Relaxed crystal structures

HgGeSb2 (I-42d), relaxed in r2SCAN+rVV10:
{"group": "I-42d", "cell": {"a": 6.351, "c": 12.296}, "sites": [["Hg", "4a", 0, 0, 0], ["Ge", "4b", 0, 0, 0.5], ["Sb", "8d", 0.2674, 0.25, 0.125]]}

MgHgTe2 (R3m), relaxed in r2SCAN+rVV10:
{"group": "R3m", "cell": {"a": 4.598, "c": 22.305}, "sites": [["Mg", "3a", 0, 0, 0], ["Hg", "3a", 0, 0, 0.4982], ["Te", "3a", 0, 0, 0.371], ["Te", "3a", 0, 0, 0.8747]]}

MgHgTe2 (R3m), relaxed in r2SCAN:
{"group": "R3m", "cell": {"a": 4.624, "c": 22.434}, "sites": [["Mg", "3a", 0, 0, 0], ["Hg", "3a", 0, 0, 0.4981], ["Te", "3a", 0, 0, 0.371], ["Te", "3a", 0, 0, 0.8748]]}

HgCdTe2 (P-4m2), relaxed in r2SCAN+rVV10:
{"group": "P-4m2", "cell": {"a": 4.615, "c": 6.511}, "sites": [["Hg", "1a", 0, 0, 0], ["Cd", "1c", 0.5, 0.5, 0.5], ["Te", "2g", 0, 0.5, 0.2511]]}

CuHgTe2 (I-42d), relaxed in r2SCAN+rVV10:
{"group": "I-42d", "cell": {"a": 6.187, "c": 12.114}, "sites": [["Cu", "4a", 0, 0, 0], ["Hg", "4b", 0, 0, 0.5], ["Te", "8d", 0.2099, 0.25, 0.125]]}

Cu2HgSnTe4 (I-4), relaxed in r2SCAN+rVV10:
{"group": "I-4", "cell": {"a": 6.19, "c": 12.403}, "sites": [["Cu", "2a", 0, 0, 0], ["Cu", "2c", 0, 0.5, 0.25], ["Hg", "2d", 0, 0.5, 0.75], ["Sn", "2b", 0, 0, 0.5], ["Te", "8g", 0.214, 0.2517, 0.1254]]}

Cs2HgTe (Fm-3m), relaxed in r2SCAN+rVV10:
{"group": "Fm-3m", "cell": {"a": 8.855}, "sites": [["Cs", "8c", 0.25, 0.25, 0.25], ["Hg", "4a", 0, 0, 0], ["Te", "4b", 0.5, 0.5, 0.5]]}

HgIn2Te (R-3m), relaxed in r2SCAN+rVV10:
{"group": "R-3m", "cell": {"a": 4.215, "c": 22.074}, "sites": [["Hg", "3a", 0, 0, 0], ["In", "6c", 0, 0, 0.2528], ["Te", "3b", 0, 0, 0.5]]}

HgTl2Te (R-3m), relaxed in r2SCAN+rVV10:
{"group": "R-3m", "cell": {"a": 5.029, "c": 17.582}, "sites": [["Hg", "3a", 0, 0, 0], ["Tl", "6c", 0, 0, 0.2537], ["Te", "3b", 0, 0, 0.5]]}
